Relaxed point defects in TaW7C8 (P-6m2)

Each is one defect in a periodic cell, named by the atoms that it adds and removes. Nearby atoms may have rearranged, and its site needn't be the most stable one. Unless it was free, the lattice is the bulk crystal's, which may come from another functional.

One C vacancy (C47Ta6W42), relaxed in r2SCAN:
95
Lattice="-8.7774 -5.0676 0 8.7774 -5.0676 0 0 0 11.3707" pbc="T T T"
W -4.373 -7.6 0
W -5.851 -5.06 0.001
Ta 2.931 -5.064 0.001
W 5.854 -5.068 0
W -4.395 -2.538 0.001
W -1.456 -2.548 0
W 1.464 -2.536 0
Ta -0.001 -0.006 0.001
C -2.902 -8.424 1.413
C -0.024 -8.41 1.444
C 2.922 -8.444 1.412
C -4.376 -5.914 1.448
C 1.42 -5.91 1.444
C 4.405 -5.92 1.446
C -2.918 -3.388 1.448
C -0.007 -3.41 1.413
C 2.931 -3.359 1.445
C -1.477 -0.859 1.445
C 1.478 -0.855 1.446
W -4.387 -7.589 2.842
W 1.441 -7.589 2.839
W 4.393 -7.596 2.841
W -5.855 -5.074 2.841
W 2.927 -5.064 2.84
W 5.854 -5.082 2.841
W -1.473 -2.541 2.842
W 1.477 -2.529 2.841
W -0.003 -0.003 2.84
W -1.457 -7.606 2.868
W -2.942 -5.058 2.875
W 0.007 -5.07 2.868
C -0.01 -8.435 4.233
C -4.409 -5.909 4.237
C -1.454 -5.917 4.224
C 1.449 -5.909 4.233
C 4.402 -5.92 4.238
C -2.939 -3.363 4.237
C 2.93 -3.358 4.238
C -1.478 -0.859 4.238
C 1.476 -0.852 4.238
C 2.918 -8.441 4.27
C 0.009 -3.382 4.268
C 5.86 -3.384 4.268
W -1.468 -7.602 5.686
W 1.466 -7.603 5.688
W 4.38 -7.601 5.684
W -5.856 -5.06 5.684
Ta -2.929 -5.066 5.691
W -0.002 -5.063 5.686
Ta 2.928 -5.065 5.684
W 5.851 -5.066 5.684
W -1.458 -2.537 5.69
W 1.461 -2.534 5.684
W 4.394 -2.536 5.69
Ta -0.001 -0.003 5.684
C 0 -8.43 7.13
C 2.922 -8.444 7.097
C -4.405 -5.921 7.132
C -1.449 -5.92 7.13
C 1.449 -5.92 7.13
C 4.403 -5.921 7.131
C -2.927 -3.36 7.132
C 0 -3.379 7.097
C 2.928 -3.36 7.131
C 5.852 -3.378 7.097
C -1.478 -0.856 7.131
C 1.477 -0.853 7.131
W -4.398 -7.594 8.525
W -1.454 -7.596 8.525
W 1.453 -7.596 8.524
W 4.395 -7.594 8.528
W -5.855 -5.077 8.528
W -2.925 -5.068 8.528
W 0 -5.078 8.525
W 2.929 -5.066 8.528
W 5.851 -5.081 8.528
W -1.473 -2.53 8.525
W 1.475 -2.527 8.528
W 0 -0.003 8.528
C -0.007 -8.436 9.927
C -4.404 -5.912 9.93
C -1.444 -5.923 9.938
C 1.451 -5.911 9.927
C 4.404 -5.922 9.924
C -2.933 -3.365 9.93
C 2.93 -3.358 9.927
C -1.479 -0.859 9.927
C 1.478 -0.853 9.924
C 2.921 -8.443 9.959
C 0.01 -3.378 9.959
C 5.856 -3.387 9.959
W -1.463 -7.621 11.343
Ta -2.935 -5.063 11.347
W 0.017 -5.058 11.343
W 1.459 -7.599 11.369
